Relaxed structures from a DFT study of Al on Si's site next to interstitial H in Si2N2O (Cmc21)

They can include metastable forms, forms that only their symmetry keeps from distorting, and reference structures, such as a clean host or a free molecule. Many lattices were held, and may come from another functional. Learned potentials proposed many of the starting structures, and made any amorphous part.

A supercell with the defect (1 Al, 1 H, 64 N, 32 O and 63 Si atoms, charge +1, net moment 1 μB), relaxed in HSE06:
161
Lattice="4.4423 8.2515 -9.7118 -4.4423 -8.2515 -9.7118 -13.327 -2.7505 0" pbc="T T T"
N -1.947 -0.681 -18.668
Si -11.759 -3.575 -17.01
Si -7.316 -0.856 -16.989
Si -10.452 -0.823 -16.998
Si -1.571 -0.831 -16.997
O -13.326 -3.901 -16.757
O -8.885 -1.163 -16.746
N -11.387 -2.062 -16.256
N -6.377 -2.079 -16.244
N -2.496 -2.071 -16.243
N -6.951 0.665 -16.235
N -1.937 0.681 -16.242
Si -10.452 -4.678 -14.597
Si -7.314 -4.671 -14.565
Si -11.756 -1.907 -14.591
Si -6.006 -1.929 -14.569
Si -2.865 -1.923 -14.572
Si -10.457 0.828 -14.563
Si -7.32 0.817 -14.551
Si -1.575 0.832 -14.569
O -8.89 -4.345 -14.314
O -4.437 -1.605 -14.327
O -8.887 1.141 -14.31
O 0.002 1.143 -14.317
N -10.806 -6.21 -13.862
N -11.386 -3.431 -13.841
N -6.381 -3.435 -13.815
N -2.473 -3.42 -13.81
N -10.83 -0.686 -13.811
N -6.932 -0.689 -13.813
N -1.951 -0.675 -13.814
N -6.395 2.073 -13.825
N -2.5 2.075 -13.821
Si -10.443 -6.389 -12.214
Si -11.814 -3.522 -12.199
Si -2.883 1.926 -12.15
Si -7.28 -6.312 -12.132
Si -5.979 -3.575 -12.148
Si -2.843 -3.573 -12.139
Si -10.44 -0.831 -12.14
Si -7.298 -0.838 -12.137
Si -1.604 -0.82 -12.141
Si -6.025 1.926 -12.146
Si -1.572 4.659 -12.149
Si 1.572 4.665 -12.14
O -8.884 -6.56 -11.854
O -13.343 -3.897 -11.897
O -4.41 -3.9 -11.911
O -8.873 -1.167 -11.902
O -4.453 1.608 -11.913
O -0.001 4.343 -11.903
N -10.919 -4.856 -11.46
N -15.238 -7.556 -11.374
N -11.365 -7.582 -11.394
N -6.869 -4.826 -11.384
N -11.353 -2.095 -11.374
N -6.357 -2.07 -11.388
N -2.481 -2.072 -11.373
N -10.834 0.668 -11.383
N -6.943 0.679 -11.394
N -1.975 0.678 -11.387
N -6.397 3.433 -11.391
N -2.501 3.427 -11.388
N 1.946 6.173 -11.383
Si -16.189 -10.163 -9.715
Si -11.781 -7.506 -9.729
Si -14.888 -7.403 -9.701
Si -6.006 -7.428 -9.711
Si -7.236 -4.648 -9.713
Al -10.417 -4.549 -9.669
Si -11.802 -1.899 -9.694
Si -5.972 -1.913 -9.716
Si -2.845 -1.906 -9.701
Si -10.459 0.824 -9.709
Si -7.313 0.822 -9.721
Si -1.591 0.846 -9.717
Si -6.019 3.582 -9.721
Si -2.882 3.571 -9.716
Si -1.566 6.292 -9.719
Si 1.575 6.326 -9.712
O -4.436 -7.09 -9.474
O -8.773 -4.265 -9.505
O -4.409 -1.549 -9.471
O -8.885 1.137 -9.472
O -0.034 1.261 -9.547
O -4.449 3.916 -9.48
O -0.004 6.665 -9.476
O -13.294 -7.044 -9.444
H -9.741 -6.728 -9.267
N -11.405 -8.982 -8.965
N -15.248 -8.921 -8.963
N -10.651 -6.335 -8.978
N -6.937 -6.186 -8.96
N -6.282 -3.434 -8.962
N -10.841 -0.68 -8.951
N -6.93 -0.69 -8.972
N -6.392 2.071 -8.97
N -2.534 2.063 -8.955
N -6.938 4.829 -8.965
N -1.934 4.796 -8.959
N 1.943 4.819 -8.957
N -11.534 -3.39 -8.913
N -2.482 -3.419 -8.944
N -1.902 -0.673 -8.95
Si -7.284 -6.32 -7.283
Si -5.98 -3.577 -7.282
Si -2.859 -3.574 -7.271
Si -11.808 -3.546 -7.252
Si -10.457 -0.832 -7.28
Si -7.313 -0.844 -7.305
Si -1.584 -0.817 -7.263
Si -6.025 1.918 -7.3
Si -2.89 1.924 -7.279
Si -1.566 4.657 -7.283
Si 1.577 4.668 -7.283
Si -10.443 -6.346 -7.194
O -8.884 -1.168 -7.055
O -8.867 -6.648 -7.027
O -4.42 -3.919 -7.002
O -4.459 1.601 -7.029
O 0.005 4.341 -7.036
O -13.357 -3.896 -6.933
N -6.954 0.672 -6.556
N -15.253 -7.567 -6.527
N -10.858 -4.821 -6.544
N -6.925 -4.813 -6.537
N -11.384 -2.056 -6.501
N -6.376 -2.07 -6.537
N -2.514 -2.062 -6.525
N -10.819 0.682 -6.527
N -1.962 0.691 -6.521
N -6.393 3.432 -6.546
N -2.507 3.432 -6.526
Si -10.472 -4.662 -4.858
Si -7.317 -4.669 -4.868
Si -6.01 -1.931 -4.866
Si -2.874 -1.923 -4.85
Si -10.451 0.832 -4.856
Si -7.319 0.809 -4.892
Si -1.579 0.83 -4.851
Si -11.763 -1.906 -4.837
O -8.894 -4.351 -4.648
O -4.446 -1.604 -4.597
O -8.876 1.149 -4.609
O -0.01 1.162 -4.597
N -11.387 -3.423 -4.098
N -6.398 -3.432 -4.105
N -2.495 -3.434 -4.099
N -10.832 -0.667 -4.088
N -6.938 -0.686 -4.114
N -1.953 -0.68 -4.097
N -2.513 2.068 -4.097
Si -7.315 -0.859 -2.453
Si -11.759 -3.572 -2.425
Si -10.456 -0.82 -2.421
Si -1.578 -0.834 -2.428
O -13.331 -3.887 -2.18
O -8.88 -1.144 -2.176
N -11.377 -2.061 -1.673
N -6.385 -2.078 -1.681
N -1.964 0.67 -1.666
